Relaxed point defects in Rb2P3 (Fmmm)

Each is one defect in a periodic cell, named by the atoms that it adds and removes. Nearby atoms may have rearranged, and its site needn't be the most stable one. Unless it was free, the lattice is the bulk crystal's, which may come from another functional.

One P vacancy (P29Rb20, charge +1, atomic moments summing to 0.9 μB), loosely relaxed in r2SCAN+rVV10:
49
Lattice="-8.9286 -4.8045 -7.2667 -8.9286 -4.8045 7.2667 -4.4643 9.609 -7.2667" pbc="T T T"
Rb -15.645 2.364 -10.891
Rb -11.136 2.371 -10.903
P -12.301 4.824 -8.506
P -16.032 -0.004 -8.312
P -10.757 -0.005 -8.327
Rb -8.921 -2.715 -7.272
Rb -8.909 2.698 -7.258
Rb -8.928 6.887 -7.258
Rb -13.379 -2.107 -7.246
Rb -13.394 1.838 -7.174
P -11.658 4.707 -6.445
P -11.512 -4.812 -6.166
P -19.737 0.008 -6.163
P -16.033 -0.011 -6.162
P -10.753 -0.004 -6.176
P -7.046 0.009 -6.185
P -6.34 4.792 -6.185
P -13.362 -4.84 -5.072
P -17.884 0.012 -5.071
P -8.898 -0.011 -5.092
P -4.49 4.81 -5.09
Rb -15.62 -2.404 -3.625
Rb -11.188 -2.366 -3.641
Rb -6.668 -2.366 -3.63
Rb -15.609 2.428 -3.64
Rb -11.161 2.419 -3.627
Rb -6.698 2.401 -3.599
P -17.833 -4.797 -2.153
P -13.416 -0.002 -2.153
P -4.436 -0.001 -2.136
P -8.957 4.81 -2.136
P -10.012 -4.784 -1.241
P -15.978 -4.81 -1.065
P -15.27 0.005 -1.066
P -11.561 0.008 -1.063
P -6.289 -0.017 -1.046
P -2.583 -0.03 -1.048
P -10.809 4.806 -1.045
Rb -13.408 -6.908 0.01
Rb -13.392 -2.708 0.007
Rb -8.94 2.094 0.019
Rb -13.401 2.709 0.003
Rb -8.926 -1.834 0.101
P -10.67 -4.897 0.817
P -11.566 0.001 1.089
P -6.286 0.015 1.105
P -8.933 -4.675 2.075
Rb -6.697 -2.409 3.641
Rb -11.175 -2.403 3.653

One P vacancy (P29Rb20, charge +3), relaxed in r2SCAN+rVV10:
49
Lattice="-8.9286 -4.8045 -7.2667 -8.9286 -4.8045 7.2667 -4.4643 9.609 -7.2667" pbc="T T T"
Rb -11.1 2.346 -10.974
Rb -15.662 2.328 -10.925
P -12.317 4.788 -8.492
P -16.045 0.028 -8.316
P -10.761 0.066 -8.316
Rb -8.938 -2.712 -7.264
Rb -8.867 6.881 -7.269
Rb -13.397 -2.104 -7.241
Rb -13.401 1.764 -7.157
Rb -8.89 2.736 -7.248
P -11.675 4.816 -6.462
P -11.502 -4.839 -6.171
P -19.749 0.029 -6.168
P -16.062 0.047 -6.169
P -10.751 0.042 -6.176
P -7.064 0.018 -6.186
P -6.324 4.78 -6.19
P -13.351 -4.845 -5.073
P -17.899 0.034 -5.071
P -8.905 0.031 -5.081
P -4.483 4.774 -5.086
Rb -15.627 -2.409 -3.657
Rb -11.215 -2.357 -3.706
Rb -6.662 -2.338 -3.656
Rb -15.648 2.364 -3.584
Rb -6.693 2.405 -3.567
Rb -11.106 2.355 -3.539
P -17.845 -4.769 -2.152
P -13.406 -0.044 -2.159
P -4.422 -0.032 -2.146
P -8.969 4.839 -2.143
P -9.992 -4.807 -1.235
P -16 -4.779 -1.053
P -11.559 -0.067 -1.059
P -15.249 -0.027 -1.058
P -6.276 -0.03 -1.054
P -2.585 -0.006 -1.048
P -10.806 4.809 -1.045
Rb -13.453 -6.884 0.002
Rb -13.43 -2.739 0.017
Rb -8.923 2.099 0.022
Rb -13.384 2.707 -0.004
Rb -8.915 -1.771 0.091
P -10.638 -4.814 0.793
P -11.569 -0.051 1.082
P -6.259 -0.052 1.094
P -8.928 -4.801 2.041
Rb -11.213 -2.356 3.727
Rb -6.677 -2.358 3.686

One P vacancy (P29Rb20, charge -1), loosely relaxed in r2SCAN+rVV10:
49
Lattice="-8.9286 -4.8045 -7.2667 -8.9286 -4.8045 7.2667 -4.4643 9.609 -7.2667" pbc="T T T"
Rb -15.708 2.404 -10.917
Rb -11.274 2.468 -10.885
P -10.786 0.024 -8.356
P -15.971 0.02 -8.274
Rb -13.259 2.28 -7.385
Rb -8.948 -2.726 -7.274
Rb -13.4 -2.091 -7.317
Rb -8.973 2.749 -7.201
Rb -8.983 6.856 -7.248
P -11.584 -4.821 -6.255
P -19.684 0.013 -6.172
P -10.812 -0.014 -6.207
P -7.097 0.005 -6.166
P -6.302 4.794 -6.17
P -15.976 0.023 -6.128
P -11.362 4.804 -5.958
P -13.425 -4.788 -5.147
P -8.966 -0.015 -5.104
P -13.295 4.807 -5.081
P -4.442 4.762 -5.086
P -17.844 0.01 -5.047
Rb -11.232 -2.426 -3.658
Rb -15.567 2.453 -3.659
Rb -6.823 -2.485 -3.623
Rb -15.61 -2.412 -3.618
Rb -11.175 2.397 -3.592
Rb -6.728 2.418 -3.619
P -9.095 -4.819 -2.487
P -17.858 -4.757 -2.173
P -4.514 -0.044 -2.235
P -13.392 0.001 -2.138
P -8.88 4.804 -2.119
P -10.778 -4.808 -1.175
P -15.247 -0.012 -1.052
P -11.531 -0.034 -1.054
P -6.352 -0.025 -1.115
P -2.67 -0.017 -1.129
P -16.026 -4.79 -1.046
P -10.743 4.815 -1.05
Rb -8.8 -2.285 -0.133
Rb -13.366 -2.753 0.023
Rb -8.933 2.091 0.039
Rb -13.397 2.714 0.042
Rb -13.359 -6.864 0.052
P -10.636 -4.802 0.984
P -6.348 0.014 1.036
P -11.513 -0.032 1.091
Rb -11.099 -2.448 3.602
Rb -6.683 -2.387 3.667

One P vacancy (P29Rb20, charge +2, atomic moments summing to 0.4 μB), loosely relaxed in r2SCAN+rVV10:
49
Lattice="-8.9286 -4.8045 -7.2667 -8.9286 -4.8045 7.2667 -4.4643 9.609 -7.2667" pbc="T T T"
Rb -11.108 2.34 -10.953
Rb -15.662 2.335 -10.916
P -12.338 4.792 -8.514
P -16.045 0.026 -8.303
P -10.759 0.049 -8.319
Rb -8.938 -2.698 -7.265
Rb -13.392 -2.116 -7.25
Rb -8.897 2.713 -7.25
Rb -8.889 6.9 -7.249
Rb -13.404 1.811 -7.128
P -11.661 4.8 -6.502
P -11.51 -4.821 -6.172
P -19.746 0.012 -6.167
P -16.054 0.015 -6.155
P -10.745 0.028 -6.174
P -7.065 0.007 -6.185
P -6.321 4.792 -6.19
P -13.348 -4.827 -5.057
P -17.903 0.016 -5.062
P -8.901 0.02 -5.073
P -4.486 4.785 -5.074
Rb -11.21 -2.35 -3.682
Rb -6.658 -2.342 -3.651
Rb -15.625 -2.408 -3.645
Rb -15.624 2.389 -3.603
Rb -11.132 2.386 -3.576
Rb -6.694 2.404 -3.575
P -17.846 -4.781 -2.162
P -13.407 -0.032 -2.162
P -4.426 -0.029 -2.135
P -8.964 4.833 -2.138
P -9.973 -4.806 -1.265
P -16.001 -4.795 -1.059
P -11.56 -0.051 -1.061
P -15.253 -0.009 -1.064
P -2.572 -0.006 -1.051
P -6.28 -0.029 -1.045
P -10.814 4.809 -1.046
Rb -13.43 -6.903 0.02
Rb -13.424 -2.715 0.015
Rb -8.928 2.111 0.013
Rb -13.382 2.694 -0.002
Rb -8.916 -1.816 0.124
P -10.652 -4.799 0.749
P -11.575 -0.036 1.085
P -6.259 -0.024 1.104
P -8.929 -4.801 2.07
Rb -11.189 -2.385 3.691
Rb -6.697 -2.391 3.666

One interstitial Rb atom (P30Rb21, charge +1), relaxed in r2SCAN+rVV10:
51
Lattice="-8.9286 -4.8045 -7.2667 -8.9286 -4.8045 7.2667 -4.4643 9.609 -7.2667" pbc="T T T"
Rb -15.613 2.409 -10.85
Rb -11.152 2.424 -10.886
P -13.384 4.772 -9.362
P -15.973 -0.041 -8.351
P -10.754 0.074 -8.324
P -11.526 4.857 -8.294
Rb -13.38 -2.046 -7.261
Rb -13.36 2.1 -7.213
Rb -8.94 2.707 -7.169
Rb -8.932 6.918 -7.196
P -19.665 0.012 -6.255
P -11.562 -4.761 -6.175
P -10.727 -0.243 -6.19
P -7.09 -0.249 -6.213
P -15.981 0.055 -6.209
P -11.536 4.819 -6.146
P -6.358 4.848 -6.131
P -13.403 -4.828 -5.076
P -17.833 -0.029 -5.13
P -8.902 0.028 -5.083
P -4.497 4.828 -5.059
Rb -8.902 -3.29 -4.967
Rb -15.707 -2.333 -3.62
Rb -15.537 2.44 -3.636
Rb -11.151 2.357 -3.649
Rb -6.718 2.373 -3.646
Rb -11.671 -2.317 -3.469
Rb -6.133 -2.335 -3.494
P -17.854 -4.705 -2.194
P -8.875 4.814 -2.205
P -13.483 0.1 -2.102
P -4.43 0.155 -2.128
P -16.01 -4.723 -1.08
P -6.285 0.016 -1.053
P -10.73 4.732 -1.134
P -10.781 -4.749 -1.032
P -2.599 -0.076 -1.049
P -15.326 0.009 -1.011
P -11.61 0.024 -1.042
Rb -17.823 -7.609 -0.888
Rb -13.36 -6.899 -0.061
Rb -8.936 -2.03 -0.023
Rb -8.93 2.075 -0.013
Rb -13.402 2.709 0.034
Rb -13.458 -2.696 0.09
P -10.786 -4.772 1.114
P -11.583 0.045 1.1
P -6.309 0.11 1.087
P -8.93 -4.701 2.201
Rb -11.255 -2.32 3.583
Rb -6.586 -2.35 3.571

One interstitial P atom (P31Rb20, charge +1), loosely relaxed in r2SCAN+rVV10:
51
Lattice="-8.9286 -4.8045 -7.2667 -8.9286 -4.8045 7.2667 -4.4643 9.609 -7.2667" pbc="T T T"
Rb -11.304 2.37 -11.034
Rb -15.615 2.314 -10.905
P -13.438 4.75 -9.442
P -10.844 0.001 -8.483
P -16.02 -0.095 -8.36
P -11.646 4.549 -8.289
Rb -8.93 2.929 -7.577
Rb -13.45 -2.182 -7.256
Rb -8.933 -2.829 -7.218
Rb -13.524 2.052 -7.243
Rb -8.901 6.863 -7.087
P -10.92 -0.035 -6.36
P -15.982 -0.027 -6.215
P -7.201 0.314 -6.199
P -6.315 4.692 -6.239
P -11.621 4.788 -6.167
P -11.534 -4.812 -6.134
P -19.666 0.001 -6.148
P -9.178 0.682 -5.277
P -4.461 4.742 -5.161
P -17.798 -0.241 -5.109
P -13.488 4.75 -5.102
P -13.375 -4.844 -5.024
P -7.962 -0.934 -4.602
Rb -15.551 -2.44 -3.656
Rb -11.064 -2.422 -3.641
Rb -15.6 2.385 -3.648
Rb -6.677 2.372 -3.551
Rb -11.349 2.553 -3.539
Rb -6.056 -2.934 -3.184
P -17.949 -4.856 -2.203
P -13.384 -0.038 -2.239
P -8.952 4.869 -2.152
P -4.458 -0.059 -2.112
P -16.125 -4.905 -1.075
P -10.834 -4.899 -1.103
P -15.219 0.048 -1.119
P -11.544 0.028 -1.127
P -6.3 -0.119 -1.005
P -2.61 -0.057 -1.017
P -10.776 4.752 -1.023
Rb -13.383 -2.728 -0.143
Rb -8.927 -2.136 -0.07
Rb -8.918 2.008 -0.057
Rb -13.392 2.677 0.026
Rb -13.423 -6.938 0.08
P -10.849 -4.758 1.036
P -11.537 -0.106 1.018
P -6.298 -0.053 1.141
Rb -11.27 -2.513 3.578
Rb -6.719 -2.474 3.623

One interstitial P atom (P31Rb20, charge -1), loosely relaxed in r2SCAN+rVV10:
51
Lattice="-8.9286 -4.8045 -7.2667 -8.9286 -4.8045 7.2667 -4.4643 9.609 -7.2667" pbc="T T T"
Rb -15.644 2.42 -10.911
Rb -11.138 2.402 -10.891
P -13.392 4.368 -9.204
P -15.919 0.014 -8.34
P -10.776 -0.007 -8.291
P -11.525 4.914 -8.219
Rb -13.409 -2.092 -7.294
Rb -8.944 2.726 -7.258
Rb -8.954 6.923 -7.253
Rb -8.922 -2.763 -7.085
Rb -13.377 2.022 -7.013
P -11.596 -4.789 -6.264
P -19.662 0.004 -6.266
P -15.968 -0.026 -6.183
P -7.051 0.009 -6.165
P -6.33 4.801 -6.165
P -10.76 -0.003 -6.143
P -11.518 4.735 -6.069
P -13.43 -4.778 -5.145
P -17.837 -0.011 -5.131
P -8.901 0.073 -5.076
P -4.47 4.753 -5.09
P -8.929 -4.745 -3.956
Rb -15.634 -2.403 -3.621
Rb -11.206 -2.411 -3.616
Rb -6.655 -2.421 -3.635
Rb -15.657 2.387 -3.583
Rb -11.141 2.407 -3.565
Rb -6.693 2.417 -3.628
P -4.561 0.011 -2.217
P -8.82 4.815 -2.206
P -17.851 -4.854 -2.111
P -13.407 0.047 -2.119
P -6.394 0.008 -1.09
P -2.704 0.004 -1.135
P -10.684 4.838 -1.138
P -15.986 -4.81 -1.044
P -15.267 0.029 -1.043
P -11.544 0.027 -1.046
P -10.79 -4.69 -0.949
Rb -13.331 -6.893 0.008
Rb -13.404 -2.707 0.012
Rb -8.934 -2.091 0.015
Rb -8.917 2.11 -0.025
Rb -13.395 2.784 0.185
P -11.541 -0.015 1.099
P -6.372 0.02 1.066
P -10.788 -4.875 1.201
P -8.92 -4.73 2.265
Rb -11.167 -2.392 3.678
Rb -6.663 -2.369 3.659

One interstitial P atom (P31Rb20, charge -3), loosely relaxed in r2SCAN+rVV10:
51
Lattice="-8.9286 -4.8045 -7.2667 -8.9286 -4.8045 7.2667 -4.4643 9.609 -7.2667" pbc="T T T"
Rb -15.608 2.334 -10.886
Rb -11.106 2.284 -10.933
P -13.432 4.569 -9.46
P -15.966 -0.096 -8.372
P -10.761 0.233 -8.426
P -11.604 4.887 -8.386
Rb -8.954 2.839 -7.532
Rb -8.909 -2.829 -7.307
Rb -13.286 -2.152 -7.286
Rb -13.311 2.001 -7.227
Rb -8.962 6.839 -7.238
P -10.75 -0.309 -6.272
P -7.094 -0.32 -6.279
P -11.471 -4.854 -6.19
P -19.654 -0.091 -6.227
P -15.968 -0.023 -6.222
P -11.593 4.741 -6.235
P -6.383 4.78 -6.207
P -8.917 0.544 -5.322
P -17.812 -0.208 -5.135
P -4.569 4.797 -5.052
P -13.282 -4.997 -5.039
Rb -11.2 -2.453 -3.653
Rb -6.66 -2.464 -3.693
Rb -6.663 2.319 -3.689
Rb -15.635 2.363 -3.674
Rb -11.175 2.358 -3.716
Rb -15.608 -2.495 -3.648
P -8.929 -0.087 -3.292
P -17.86 -5.211 -2.243
P -13.422 -0.046 -2.179
P -8.885 4.864 -2.198
P -4.423 0.005 -2.149
P -16.031 -4.566 -1.162
P -10.815 -4.798 -1.102
P -2.571 -0.214 -1.08
P -15.265 0.076 -1.1
P -10.724 4.667 -1.108
P -6.24 -0.127 -1
P -11.618 -0.04 -1.005
Rb -8.972 -2.056 -0.194
Rb -8.882 1.938 -0.236
Rb -13.45 -6.931 -0.024
Rb -13.509 -2.773 0.025
Rb -13.359 2.654 0.023
P -10.81 -4.935 1.044
P -11.64 -0.108 1.139
P -6.2 0.031 1.142
P -8.969 -4.676 2.13
Rb -11.201 -2.419 3.692
Rb -6.696 -2.399 3.658

One interstitial P atom (P31Rb20, charge -2, atomic moments summing to 0.5 μB), loosely relaxed in r2SCAN+rVV10:
51
Lattice="-8.9286 -4.8045 -7.2667 -8.9286 -4.8045 7.2667 -4.4643 9.609 -7.2667" pbc="T T T"
Rb -15.615 2.333 -10.892
Rb -11.141 2.306 -10.947
P -13.42 4.599 -9.46
P -15.981 -0.088 -8.367
P -10.786 0.148 -8.437
P -11.581 4.841 -8.383
Rb -8.95 2.779 -7.548
Rb -8.913 -2.786 -7.302
Rb -13.32 -2.158 -7.278
Rb -13.338 2.008 -7.242
Rb -8.934 6.845 -7.238
P -10.771 -0.251 -6.283
P -7.077 -0.255 -6.289
P -11.459 -4.855 -6.183
P -19.68 -0.072 -6.224
P -15.978 -0.033 -6.219
P -11.562 4.735 -6.234
P -6.384 4.754 -6.205
P -8.92 0.508 -5.323
P -17.83 -0.179 -5.139
P -13.281 -4.938 -5.045
P -4.573 4.774 -5.045
Rb -15.596 -2.474 -3.663
Rb -6.656 -2.454 -3.678
Rb -6.674 2.327 -3.657
Rb -15.624 2.355 -3.658
Rb -11.17 2.356 -3.68
Rb -11.193 -2.441 -3.646
P -8.922 -0.101 -3.299
P -17.863 -5.094 -2.253
P -8.901 4.858 -2.189
P -13.419 -0.052 -2.148
P -4.422 -0.032 -2.14
P -16.01 -4.65 -1.175
P -10.801 -4.818 -1.1
P -2.563 -0.148 -1.072
P -15.283 0.03 -1.096
P -10.749 4.699 -1.104
P -6.244 -0.099 -1
P -11.596 -0.043 -1.007
Rb -8.953 -2.069 -0.2
Rb -8.9 1.949 -0.222
Rb -13.418 -6.938 -0.012
Rb -13.481 -2.774 0.011
Rb -13.378 2.647 0.024
P -10.801 -4.912 1.047
P -11.65 -0.103 1.135
P -6.207 -0.01 1.142
P -8.947 -4.714 2.117
Rb -6.702 -2.422 3.632
Rb -11.188 -2.444 3.651

Rb in place of one P atom (P29Rb21, charge +2, atomic moments summing to 0.9 μB), loosely relaxed in r2SCAN+rVV10:
50
Lattice="-8.9286 -4.8045 -7.2667 -8.9286 -4.8045 7.2667 -4.4643 9.609 -7.2667" pbc="T T T"
Rb -13.419 4.24 -11.51
Rb -16.071 2.174 -10.879
Rb -10.749 2.185 -10.888
P -12.303 4.794 -8.469
P -10.7 -0.03 -8.287
P -16.074 0.005 -8.249
Rb -8.905 -2.675 -7.265
Rb -8.941 6.934 -7.285
Rb -13.371 -2.064 -7.203
Rb -13.385 1.855 -7.194
Rb -8.92 2.714 -7.188
P -11.653 4.919 -6.415
P -11.543 -4.786 -6.153
P -6.351 4.845 -6.151
P -16.039 -0.068 -6.108
P -19.713 -0.034 -6.107
P -10.712 0.019 -6.141
P -7.031 0.026 -6.108
P -13.382 4.642 -5.156
P -4.51 5.115 -5.063
P -13.38 -4.806 -5.035
P -8.882 -0.063 -5.019
P -17.874 0.068 -5.001
Rb -15.586 -2.422 -3.567
Rb -11.316 -2.268 -3.601
Rb -6.526 -2.257 -3.568
Rb -15.612 2.428 -3.631
Rb -11.13 2.395 -3.617
Rb -6.675 2.451 -3.567
P -17.757 -4.823 -2.082
P -13.45 -0.089 -2.137
P -4.431 0.073 -2.121
P -8.996 4.695 -2.066
P -10.034 -4.83 -1.184
P -15.917 -4.825 -0.986
P -2.586 0.04 -1.032
P -15.283 0.055 -1.033
P -11.612 0.061 -1.032
P -6.267 0.06 -1.009
P -10.829 4.864 -0.983
Rb -13.422 2.72 -0.23
Rb -13.355 -6.888 0.067
Rb -13.408 -2.652 0.14
Rb -8.944 -1.83 0.064
Rb -8.95 2.085 0.058
P -10.661 -4.679 0.874
P -11.6 0.045 1.118
P -6.294 0.022 1.134
Rb -11.17 -2.378 3.649
Rb -6.781 -2.449 3.65

Rb in place of one P atom (P29Rb21, charge +4), loosely relaxed in r2SCAN+rVV10:
50
Lattice="-8.9286 -4.8045 -7.2667 -8.9286 -4.8045 7.2667 -4.4643 9.609 -7.2667" pbc="T T T"
Rb -13.394 4.787 -11.516
Rb -15.915 2.183 -10.883
Rb -10.848 2.203 -10.944
P -12.315 4.795 -8.368
P -16.039 -0.01 -8.279
P -10.729 0.053 -8.292
Rb -8.923 -2.689 -7.407
Rb -8.9 6.89 -7.273
Rb -13.394 -2.076 -7.216
Rb -8.88 2.716 -7.153
Rb -13.385 1.732 -7.13
P -11.67 4.824 -6.343
P -11.527 -4.835 -6.166
P -19.726 0.026 -6.161
P -10.722 0.001 -6.161
P -6.349 4.821 -6.154
P -16.049 0.028 -6.141
P -7.045 -0.012 -6.148
P -13.366 -4.85 -5.05
P -4.5 4.94 -5.058
P -8.891 -0.128 -5.046
P -17.888 0.047 -5.046
Rb -11.464 -2.213 -3.675
Rb -15.625 -2.407 -3.613
Rb -6.416 -2.19 -3.617
Rb -15.638 2.368 -3.563
Rb -6.693 2.407 -3.559
Rb -11.071 2.307 -3.529
P -17.793 -4.748 -2.105
P -13.456 -0.056 -2.116
P -4.429 0.045 -2.108
P -8.965 4.76 -2.101
P -10.01 -4.803 -1.107
P -15.953 -4.78 -1.01
P -15.292 -0.023 -1.016
P -11.595 -0.05 -1.032
P -6.28 0.014 -1.014
P -2.585 0.011 -1.037
P -10.809 4.801 -1.032
Rb -13.401 2.693 -0.151
Rb -13.422 -6.889 -0.001
Rb -8.927 2.077 0.048
Rb -13.441 -2.713 0.111
Rb -8.932 -1.742 0.122
P -10.649 -4.811 0.921
P -11.595 -0.001 1.1
P -6.277 -0.034 1.124
P -8.928 -4.8 2.151
Rb -6.689 -2.359 3.707
Rb -11.25 -2.302 3.736

Rb in place of one P atom (P29Rb21, charge +3, atomic moments summing to 0.4 μB), loosely relaxed in r2SCAN+rVV10:
50
Lattice="-8.9286 -4.8045 -7.2667 -8.9286 -4.8045 7.2667 -4.4643 9.609 -7.2667" pbc="T T T"
Rb -13.416 4.198 -11.538
Rb -10.692 2.14 -10.961
Rb -16.095 2.122 -10.921
P -12.338 4.805 -8.435
P -10.705 0.04 -8.277
P -16.073 0.04 -8.248
Rb -8.928 -2.667 -7.27
Rb -8.896 6.93 -7.287
Rb -13.389 -2.075 -7.21
Rb -8.862 2.719 -7.19
Rb -13.403 1.789 -7.125
P -11.655 4.831 -6.442
P -11.53 -4.798 -6.162
P -6.342 4.855 -6.167
P -19.723 -0.032 -6.106
P -16.05 -0.048 -6.108
P -7.029 0.025 -6.104
P -10.73 0.059 -6.137
P -13.381 4.792 -5.141
P -4.501 5.091 -5.073
P -13.364 -4.824 -5.042
P -8.89 -0.017 -5.031
P -17.886 0.078 -5
Rb -11.339 -2.237 -3.667
Rb -15.577 -2.427 -3.586
Rb -6.526 -2.222 -3.605
Rb -15.622 2.403 -3.604
Rb -11.105 2.373 -3.557
Rb -6.674 2.455 -3.551
P -17.766 -4.807 -2.083
P -13.441 -0.107 -2.138
P -4.433 0.048 -2.118
P -9.002 4.719 -2.053
P -9.98 -4.798 -1.176
P -15.936 -4.803 -0.973
P -15.277 0.034 -1.041
P -11.594 0.002 -1.041
P -6.274 0.025 -1.01
P -2.582 0.035 -1.039
P -10.845 4.865 -0.98
Rb -13.404 2.707 -0.254
Rb -8.934 2.088 0.039
Rb -13.423 -6.902 0.076
Rb -13.438 -2.66 0.143
Rb -8.943 -1.767 0.133
P -10.665 -4.756 0.837
P -11.594 0.025 1.102
P -6.282 -0.018 1.132
Rb -6.754 -2.391 3.709
Rb -11.217 -2.322 3.716

Rb in place of one P atom (P29Rb21, charge +1, atomic moments summing to 0.4 μB), loosely relaxed in r2SCAN+rVV10:
50
Lattice="-8.9286 -4.8045 -7.2667 -8.9286 -4.8045 7.2667 -4.4643 9.609 -7.2667" pbc="T T T"
Rb -13.425 4.302 -11.473
Rb -16.062 2.193 -10.853
Rb -10.792 2.191 -10.846
P -12.314 4.759 -8.442
P -10.684 -0.067 -8.291
P -16.078 -0.018 -8.249
Rb -8.89 -2.685 -7.272
Rb -8.977 6.933 -7.283
Rb -13.358 -2.051 -7.208
Rb -13.376 1.844 -7.226
Rb -8.974 2.736 -7.177
P -11.68 5.037 -6.379
P -11.556 -4.782 -6.146
P -16.037 -0.097 -6.108
P -19.71 -0.022 -6.101
P -10.705 -0.009 -6.143
P -7.015 0.031 -6.109
P -6.365 4.84 -6.148
P -13.383 4.382 -5.145
P -4.517 5.131 -5.073
P -13.396 -4.8 -5.029
P -8.87 -0.089 -5.026
P -17.867 0.062 -4.997
Rb -11.164 2.42 -3.661
Rb -15.593 2.451 -3.67
Rb -15.593 -2.422 -3.554
Rb -11.307 -2.284 -3.56
Rb -6.671 2.456 -3.578
Rb -6.508 -2.27 -3.544
P -17.74 -4.825 -2.079
P -13.468 -0.093 -2.135
P -4.424 0.09 -2.12
P -9 4.689 -2.063
P -10.045 -4.89 -1.15
P -15.896 -4.831 -0.987
P -2.583 0.042 -1.026
P -15.302 0.06 -1.031
P -11.63 0.099 -1.037
P -6.263 0.093 -1.014
P -10.829 4.887 -0.977
Rb -13.437 2.736 -0.24
Rb -8.945 -1.82 -0.039
Rb -13.274 -6.852 0.071
Rb -13.368 -2.658 0.146
Rb -8.97 2.084 0.059
P -10.628 -4.517 0.933
P -11.602 0.071 1.113
P -6.303 0.054 1.129
Rb -11.08 -2.455 3.588
Rb -6.846 -2.52 3.584

P in place of one Rb atom (P31Rb19, charge +2), loosely relaxed in r2SCAN+rVV10:
50
Lattice="-8.9286 -4.8045 -7.2667 -8.9286 -4.8045 7.2667 -4.4643 9.609 -7.2667" pbc="T T T"
Rb -11.162 2.409 -10.978
Rb -15.615 2.364 -10.894
P -13.361 4.741 -9.451
P -10.67 -0.599 -8.396
P -16.019 0.041 -8.353
P -11.502 4.75 -8.364
P -10.304 -2.586 -7.324
Rb -13.37 2.023 -7.287
Rb -8.902 2.837 -7.278
Rb -8.876 6.848 -7.284
Rb -13.624 -1.945 -7.233
P -10.713 -0.556 -6.208
P -19.73 0.039 -6.22
P -16.028 0.069 -6.197
P -7.12 0.055 -6.237
P -11.506 4.766 -6.214
P -6.284 4.83 -6.214
P -11.469 -4.616 -6.093
P -13.361 -4.675 -5.126
P -8.922 -0.088 -5.122
P -17.885 0 -5.119
P -13.368 4.74 -5.135
P -4.43 4.826 -5.124
Rb -6.77 -2.506 -3.732
Rb -15.642 -2.281 -3.657
Rb -15.632 2.415 -3.663
Rb -11.16 2.415 -3.602
Rb -6.68 2.511 -3.628
Rb -11.094 -2.449 -3.468
P -17.82 -4.841 -2.2
P -13.364 0.022 -2.193
P -8.943 4.803 -2.179
P -4.347 0.204 -2.117
P -10.748 -4.875 -1.096
P -16.029 -4.751 -1.062
P -11.518 0.04 -1.095
P -6.22 0.005 -1.081
P -15.215 0.056 -1.095
P -10.794 4.823 -1.089
P -2.509 0.332 -1.044
Rb -13.389 -6.913 -0.029
Rb -13.349 -2.684 -0.032
Rb -8.907 -2.133 -0.033
Rb -8.948 2.141 -0.015
Rb -13.363 2.83 -0.015
P -10.75 -4.867 1.035
P -6.246 -0.05 1.041
P -11.513 0.017 1.043
Rb -11.092 -2.452 3.405
Rb -6.779 -2.507 3.707

P in place of one Rb atom (P31Rb19, charge -2), loosely relaxed in r2SCAN+rVV10:
50
Lattice="-8.9286 -4.8045 -7.2667 -8.9286 -4.8045 7.2667 -4.4643 9.609 -7.2667" pbc="T T T"
Rb -15.63 2.343 -10.937
Rb -11.234 2.401 -10.927
P -13.466 4.629 -9.388
P -10.827 0.039 -8.391
P -16.037 -0.069 -8.34
P -11.609 4.685 -8.333
Rb -8.942 2.719 -7.371
Rb -9.005 6.798 -7.446
Rb -8.967 -2.715 -7.218
Rb -13.385 -1.98 -7.169
Rb -13.48 2.038 -7.181
P -7.087 0.013 -6.259
P -6.323 4.799 -6.285
P -19.757 -0.045 -6.194
P -16.053 -0.01 -6.186
P -10.776 0.08 -6.24
P -11.582 4.688 -6.191
P -11.597 -4.494 -6.134
P -8.924 0.084 -5.163
P -4.475 4.706 -5.19
P -13.34 -5.33 -5.108
P -17.903 -0.201 -5.121
Rb -15.494 -2.55 -3.741
Rb -10.889 -2.443 -3.653
Rb -6.727 2.37 -3.693
Rb -15.938 2.384 -3.591
Rb -11.179 2.387 -3.641
P -5.718 -1.138 -2.822
P -17.908 -4.803 -2.232
P -13.37 0 -2.234
P -4.374 0.494 -2.205
P -8.966 4.863 -2.152
P -15.226 -0.132 -1.161
P -6.332 0.159 -1.174
P -16.054 -4.791 -1.135
P -11.526 -0.098 -1.128
P -10.823 4.69 -1.074
P -10.848 -4.864 -1.033
P -2.604 -0.195 -1.038
Rb -8.824 -2.147 -0.148
Rb -13.387 -2.775 -0.044
Rb -8.924 2.036 -0.033
Rb -13.483 2.722 -0.033
Rb -13.504 -6.944 0.153
P -11.539 0.022 1.015
P -6.219 0.058 1.034
P -10.828 -4.838 1.121
P -8.954 -4.805 2.19
Rb -11.05 -2.371 3.609
Rb -6.695 -2.433 3.593

P in place of one Rb atom (P31Rb19, charge -4), relaxed in r2SCAN+rVV10:
50
Lattice="-8.9286 -4.8045 -7.2667 -8.9286 -4.8045 7.2667 -4.4643 9.609 -7.2667" pbc="T T T"
Rb -15.554 2.398 -10.952
Rb -11.041 2.602 -11.045
P -15.803 0.097 -8.377
P -10.749 0.242 -8.373
P -11.538 4.897 -8.34
Rb -13.302 -2.15 -7.293
Rb -13.32 2.116 -7.267
Rb -8.9 2.801 -7.303
Rb -8.919 6.942 -7.275
P -9.032 -3.693 -7.208
P -11.454 -4.799 -6.243
P -7.094 -0.014 -6.203
P -15.796 0.084 -6.178
P -10.767 0.07 -6.225
P -20.684 0.245 -6.156
P -6.246 4.7 -6.199
P -11.536 4.849 -6.194
P -13.455 -4.84 -5.213
P -8.931 0.276 -5.131
P -4.403 4.714 -5.082
P -17.477 -0.107 -4.92
Rb -10.866 -2.445 -3.93
Rb -15.479 -2.471 -3.67
Rb -6.681 -2.362 -3.743
Rb -15.544 2.378 -3.599
Rb -6.589 2.352 -3.622
Rb -11.07 2.611 -3.49
P -8.576 4.725 -2.346
P -8.924 -4.798 -2.16
P -17.825 -4.73 -2.176
P -13.324 -0.096 -2.195
P -4.537 -0.038 -2.101
P -10.785 -4.811 -1.077
P -15.999 -4.651 -1.061
P -15.168 -0.117 -1.08
P -11.49 -0.056 -1.081
P -6.47 0.003 -1.078
P -2.563 -0.011 -1.089
P -11.778 5.102 -1.068
Rb -13.717 -7.316 0.018
Rb -13.351 -2.8 0.013
Rb -8.957 -2.083 0
Rb -9.091 2.417 -0.007
Rb -13.523 2.593 -0.014
P -10.783 -4.856 1.067
P -11.494 -0.048 1.077
P -6.469 0.006 1.058
P -8.928 -4.748 2.156
Rb -6.636 -2.365 3.752
Rb -10.915 -2.432 3.893
